Relaxed surfaces of Ta3W13 (Pm-3m)

Miller indices refer to the conventional cell with roughly a = 6.4 Å. A slab's termination, or an adsorbate's site, needn't be the most stable one. Unless it was free, the lattice is the bulk crystal's, which may come from another functional.

A (110) slab (6 Ta and 26 W atoms), relaxed in r2SCAN with the first 16 atoms held:
32
Lattice="6.3758 0 0 0 9.0167 0 0 0 21.6742" pbc="T T F"
Ta 0 0 6.201
W 3.188 0 6.314
W 1.598 2.277 6.267
W 4.778 2.277 6.267
W 0 4.508 6.293
W 3.188 4.508 6.306
W 1.598 6.74 6.267
W 4.778 6.74 6.267
W 1.586 4.508 8.442
W 4.79 4.508 8.442
W 1.586 0 8.466
W 4.79 0 8.466
W 0 2.254 8.454
Ta 3.188 2.254 8.454
W 0 6.763 8.454
Ta 3.188 6.763 8.454
W 0 0 10.709
W 3.188 0 10.737
W 1.596 2.245 10.716
W 4.78 2.245 10.716
Ta 0 4.508 10.7
W 3.188 4.508 10.743
W 1.596 6.772 10.716
W 4.78 6.772 10.716
W 0 2.259 12.85
W 0 6.758 12.85
W 1.553 0 12.877
W 4.823 0 12.877
W 1.574 4.508 12.897
W 4.802 4.508 12.897
Ta 3.188 2.246 12.984
Ta 3.188 6.77 12.984

A (110) slab with H added as an adsorbate (1 H, 6 Ta and 26 W atoms), relaxed in r2SCAN with the first 16 atoms held:
33
Lattice="6.3758 0 0 0 9.0167 0 0 0 21.6742" pbc="T T F"
Ta 0 0 6.201
W 3.188 0 6.314
W 1.598 2.277 6.267
W 4.778 2.277 6.267
W 0 4.508 6.293
W 3.188 4.508 6.306
W 1.598 6.74 6.267
W 4.778 6.74 6.267
W 1.586 4.508 8.442
W 4.79 4.508 8.442
W 1.586 0 8.466
W 4.79 0 8.466
W 0 2.254 8.454
Ta 3.188 2.254 8.454
W 0 6.763 8.454
Ta 3.188 6.763 8.454
W 1.596 2.242 10.729
W 4.779 2.237 10.722
Ta 0.003 4.507 10.71
W 1.598 6.776 10.719
W 4.78 6.772 10.721
W 0 9.013 10.715
W 3.188 9.015 10.746
W 3.186 4.512 10.754
W 6.354 2.235 12.875
W 1.576 4.521 12.91
W 4.799 4.528 12.9
W 0.001 6.748 12.855
W 1.555 8.985 12.885
W 4.825 9.014 12.889
Ta 3.204 2.239 13.008
Ta 3.189 6.765 13.004
H 1.496 2.947 13.99

A (110) slab with H added as an adsorbate (1 H, 6 Ta and 26 W atoms), relaxed in r2SCAN with the first 16 atoms held:
33
Lattice="6.3758 0 0 0 9.0167 0 0 0 21.6742" pbc="T T F"
Ta 3.188 2.245 6.207
Ta 3.188 6.771 6.207
W 1.555 0 6.307
W 4.82 0 6.307
W 0 2.259 6.326
W 1.579 4.508 6.289
W 4.797 4.508 6.289
W 0 6.758 6.326
W 0 0 8.466
W 3.188 0 8.466
W 1.586 2.242 8.466
W 4.79 2.242 8.466
Ta 0 4.508 8.466
W 3.188 4.508 8.466
W 1.586 6.774 8.466
W 4.79 6.774 8.466
Ta 3.191 2.251 10.725
W 1.58 4.508 10.735
W 4.797 4.512 10.734
Ta 3.189 6.763 10.722
W 1.581 9.01 10.736
W 4.795 9.015 10.742
W 6.373 2.241 10.754
W 0.001 6.776 10.755
W 1.593 2.296 12.921
W 4.779 2.294 12.934
W -0.001 4.501 12.893
W 3.185 4.503 12.871
W 1.601 6.742 12.932
W 4.782 6.707 12.93
W 3.159 8.989 12.899
Ta 0.015 9.012 13.021
H 4.674 0.706 13.993

A (110) slab with H added as an adsorbate (1 H, 6 Ta and 26 W atoms), relaxed in r2SCAN with the first 16 atoms held:
33
Lattice="6.3758 0 0 0 9.0167 0 0 0 21.6742" pbc="T T F"
Ta 0 0 6.201
W 3.188 0 6.314
W 1.598 2.277 6.267
W 4.778 2.277 6.267
W 0 4.508 6.293
W 3.188 4.508 6.306
W 1.598 6.74 6.267
W 4.778 6.74 6.267
W 1.586 4.508 8.442
W 4.79 4.508 8.442
W 1.586 0 8.466
W 4.79 0 8.466
W 0 2.254 8.454
Ta 3.188 2.254 8.454
W 0 6.763 8.454
Ta 3.188 6.763 8.454
W 0 0.003 10.71
W 3.188 0 10.742
W 1.598 2.241 10.723
W 4.778 2.241 10.723
Ta 0 4.506 10.713
W 3.188 4.499 10.748
W 1.595 6.775 10.724
W 4.78 6.775 10.724
W 0 2.231 12.853
W 1.598 4.494 12.918
W 4.778 4.494 12.918
W 0 6.784 12.86
W 1.555 9.014 12.89
W 4.821 9.014 12.89
Ta 3.188 2.24 13.005
Ta 3.188 6.79 12.992
H 0 5.189 13.929

A (110) slab with Cl added as an adsorbate (1 Cl, 6 Ta and 26 W atoms), relaxed in r2SCAN with the first 16 atoms held:
33
Lattice="6.3758 0 0 0 9.0167 0 0 0 21.6742" pbc="T T F"
Ta 3.188 2.245 6.207
Ta 3.188 6.771 6.207
W 1.555 0 6.307
W 4.82 0 6.307
W 0 2.259 6.326
W 1.579 4.508 6.289
W 4.797 4.508 6.289
W 0 6.758 6.326
W 0 0 8.466
W 3.188 0 8.466
W 1.586 2.242 8.466
W 4.79 2.242 8.466
Ta 0 4.508 8.466
W 3.188 4.508 8.466
W 1.586 6.774 8.466
W 4.79 6.774 8.466
Ta 3.193 2.246 10.733
W 1.581 4.509 10.725
W 4.796 4.511 10.728
Ta 3.192 6.767 10.721
W 1.582 9.005 10.719
W 4.795 0.002 10.759
W 6.373 2.236 10.761
W 0.001 6.779 10.754
W 1.589 2.294 12.903
W 0.005 4.501 12.883
W 3.183 4.5 12.863
W 1.6 6.75 12.928
W 4.788 6.674 12.933
W 3.115 8.971 12.904
W 4.788 2.337 12.961
Ta 0.037 9 13.038
Cl 4.694 0.671 14.818

A (110) slab with Cl added as an adsorbate (1 Cl, 6 Ta and 26 W atoms), relaxed in r2SCAN with the first 16 atoms held:
33
Lattice="6.3758 0 0 0 9.0167 0 0 0 21.6742" pbc="T T F"
Ta 0 0 6.201
W 3.188 0 6.314
W 1.598 2.277 6.267
W 4.778 2.277 6.267
W 0 4.508 6.293
W 3.188 4.508 6.306
W 1.598 6.74 6.267
W 4.778 6.74 6.267
W 1.586 4.508 8.442
W 4.79 4.508 8.442
W 1.586 0 8.466
W 4.79 0 8.466
W 0 2.254 8.454
Ta 3.188 2.254 8.454
W 0 6.763 8.454
Ta 3.188 6.763 8.454
W 1.598 2.246 10.715
W 4.78 2.247 10.71
Ta 0.005 4.51 10.706
W 1.597 6.775 10.743
W 4.782 6.759 10.706
W 0.004 9.011 10.725
W 3.191 4.51 10.753
W 3.185 9.015 10.754
W 0.002 2.251 12.845
W 4.816 0.019 12.862
W 1.561 0.051 12.916
W 1.586 4.448 12.911
W 4.811 4.513 12.907
W 6.32 6.713 12.881
Ta 3.199 2.242 12.991
Ta 3.233 6.752 13.022
Cl 1.518 7.441 14.805

A (110) slab with Cl added as an adsorbate (1 Cl, 6 Ta and 26 W atoms), relaxed in r2SCAN with the first 16 atoms held:
33
Lattice="6.3758 0 0 0 9.0167 0 0 0 21.6742" pbc="T T F"
Ta 0 0 6.201
W 3.188 0 6.314
W 1.598 2.277 6.267
W 4.778 2.277 6.267
W 0 4.508 6.293
W 3.188 4.508 6.306
W 1.598 6.74 6.267
W 4.778 6.74 6.267
W 1.586 4.508 8.442
W 4.79 4.508 8.442
W 1.586 0 8.466
W 4.79 0 8.466
W 0 2.254 8.454
Ta 3.188 2.254 8.454
W 0 6.763 8.454
Ta 3.188 6.763 8.454
W 1.601 2.238 10.734
W 4.775 2.238 10.734
Ta 0 4.51 10.698
W 3.188 4.512 10.748
W 1.6 6.774 10.731
W 4.776 6.774 10.731
W 0 9.007 10.688
W 3.188 9.013 10.756
W 0 2.276 12.841
W 1.565 4.505 12.901
W 4.811 4.505 12.901
W 0 6.755 12.863
W 1.51 8.988 12.911
W 4.866 8.988 12.911
Ta 3.188 2.272 13.019
Ta 3.188 6.72 13.018
Cl 3.188 0.398 14.792

A (110) slab with Cl added as an adsorbate (1 Cl, 6 Ta and 26 W atoms), relaxed in r2SCAN with the first 16 atoms held:
33
Lattice="6.3758 0 0 0 9.0167 0 0 0 21.6742" pbc="T T F"
Ta 3.188 2.245 6.207
Ta 3.188 6.771 6.207
W 1.555 0 6.307
W 4.82 0 6.307
W 0 2.259 6.326
W 1.579 4.508 6.289
W 4.797 4.508 6.289
W 0 6.758 6.326
W 0 0 8.466
W 3.188 0 8.466
W 1.586 2.242 8.466
W 4.79 2.242 8.466
Ta 0 4.508 8.466
W 3.188 4.508 8.466
W 1.586 6.774 8.466
W 4.79 6.774 8.466
W 1.584 0 10.733
W 4.791 0 10.733
Ta 3.188 2.261 10.714
W 1.579 4.508 10.731
W 4.796 4.508 10.732
Ta 3.188 6.755 10.714
W 0 2.222 10.766
W 0 6.795 10.765
W 3.187 0 12.821
W 1.599 2.295 12.915
W 4.776 2.295 12.915
W 0 4.509 12.884
W 3.188 4.508 12.873
W 1.599 6.723 12.915
W 4.776 6.722 12.915
Ta -0.001 0 13.216
Cl 6.362 0.017 15.543
